Relaxed structures: Rb4Br3I

In Rb4Br3I, a fraction x of the Rb atoms was replaced by Cs. Every composition used one cell of 8 atoms with 4 of these sites, and the atoms and the lattice relaxed.

Rb4Br3I (Cmmm), relaxed in BEEF-vdW (VASP):
{"group": "Cmmm", "cell": {"a": 10.204, "b": 14.425, "c": 5.098}, "sites": [["Br", "2d", 0, 0, 0.5], ["Br", "4e", 0.25, 0.25, 0], ["I", "2c", 0, 0.5, 0.5], ["Rb", "4g", 0.2389, 0, 0], ["Rb", "4j", 0, 0.2447, 0.5]]}

Rb4Br3I (Cmmm), relaxed in AM05 (SIESTA):
{"group": "Cmmm", "cell": {"a": 10.061, "b": 14.22, "c": 5.021}, "sites": [["Br", "2d", 0, 0, 0.5], ["Br", "4e", 0.25, 0.25, 0], ["I", "2c", 0, 0.5, 0.5], ["Rb", "4g", 0.2391, 0, 0], ["Rb", "4j", 0, 0.2448, 0.5]]}

CsRb3Br3I (Amm2), relaxed in PBEsol (our DFT code):
{"group": "Amm2", "cell": {"a": 4.991, "b": 14.067, "c": 10.014}, "sites": [["Br", "2b", 0.5, 0, 0.9902], ["Br", "4d", 0, 0.2459, 0.7505], ["Cs", "2a", 0, 0, 0.2382], ["I", "2b", 0.5, 0, 0.5096], ["Rb", "2a", 0, 0, 0.7617], ["Rb", "4e", 0.5, 0.2447, 0.9997]]}

CsRb3Br3I (Amm2), relaxed in AM05 (SIESTA):
{"group": "Amm2", "cell": {"a": 5.093, "b": 14.352, "c": 10.217}, "sites": [["Br", "2b", 0.5, 0, 0.9912], ["Br", "4d", 0, 0.2463, 0.7505], ["Cs", "2a", 0, 0, 0.2388], ["I", "2b", 0.5, 0, 0.5092], ["Rb", "2a", 0, 0, 0.7614], ["Rb", "4e", 0.5, 0.2451, 0.9992]]}

Cs2Rb2Br3I (Cmmm), relaxed in PBEsol (our DFT code):
{"group": "Cmmm", "cell": {"a": 10.087, "b": 14.399, "c": 5.033}, "sites": [["Br", "2d", 0, 0, 0.5], ["Br", "4e", 0.25, 0.25, 0], ["Cs", "4j", 0, 0.2441, 0.5], ["I", "2c", 0, 0.5, 0.5], ["Rb", "4g", 0.2394, 0, 0]]}

Cs2Rb2Br3I (Cmmm), relaxed in BEEF-vdW (VASP):
{"group": "Cmmm", "cell": {"a": 10.452, "b": 14.904, "c": 5.223}, "sites": [["Br", "2d", 0, 0, 0.5], ["Br", "4e", 0.25, 0.25, 0], ["Cs", "4j", 0, 0.2442, 0.5], ["I", "2c", 0, 0.5, 0.5], ["Rb", "4g", 0.2398, 0, 0]]}

Cs2Rb2Br3I (Cmmm), relaxed in AM05 (SIESTA):
{"group": "Cmmm", "cell": {"a": 10.283, "b": 14.683, "c": 5.134}, "sites": [["Br", "2d", 0, 0, 0.5], ["Br", "4e", 0.25, 0.25, 0], ["Cs", "4j", 0, 0.2443, 0.5], ["I", "2c", 0, 0.5, 0.5], ["Rb", "4g", 0.24, 0, 0]]}

Cs3RbBr3I (Amm2), relaxed in PBEsol (our DFT code):
{"group": "Amm2", "cell": {"a": 5.09, "b": 14.499, "c": 10.214}, "sites": [["Br", "2b", 0.5, 0, 0.9905], ["Br", "4d", 0, 0.2462, 0.7503], ["Cs", "2a", 0, 0, 0.2389], ["Cs", "4e", 0.5, 0.2443, 0.9999], ["I", "2b", 0.5, 0, 0.5093], ["Rb", "2a", 0, 0, 0.7609]]}

Cs3RbBr3I (Amm2), relaxed in AM05 (SIESTA):
{"group": "Amm2", "cell": {"a": 5.192, "b": 14.784, "c": 10.411}, "sites": [["Br", "2b", 0.5, 0, 0.9917], ["Br", "4d", 0, 0.2467, 0.75], ["Cs", "2a", 0, 0, 0.2397], ["Cs", "4e", 0.5, 0.2446, 0.9994], ["I", "2b", 0.5, 0, 0.5091], ["Rb", "2a", 0, 0, 0.7607]]}

Cs4Br3I (Cmmm), relaxed in BEEF-vdW (VASP):
{"group": "Cmmm", "cell": {"a": 10.741, "b": 15.18, "c": 5.362}, "sites": [["Br", "2d", 0, 0, 0.5], ["Br", "4e", 0.25, 0.25, 0], ["Cs", "4g", 0.239, 0, 0], ["Cs", "4j", 0, 0.2448, 0.5], ["I", "2c", 0, 0.5, 0.5]]}

Cs4Br3I (Cmmm), relaxed in AM05 (SIESTA):
{"group": "Cmmm", "cell": {"a": 10.544, "b": 14.9, "c": 5.262}, "sites": [["Br", "2d", 0, 0, 0.5], ["Br", "4e", 0.25, 0.25, 0], ["Cs", "4g", 0.2391, 0, 0], ["Cs", "4j", 0, 0.2448, 0.5], ["I", "2c", 0, 0.5, 0.5]]}
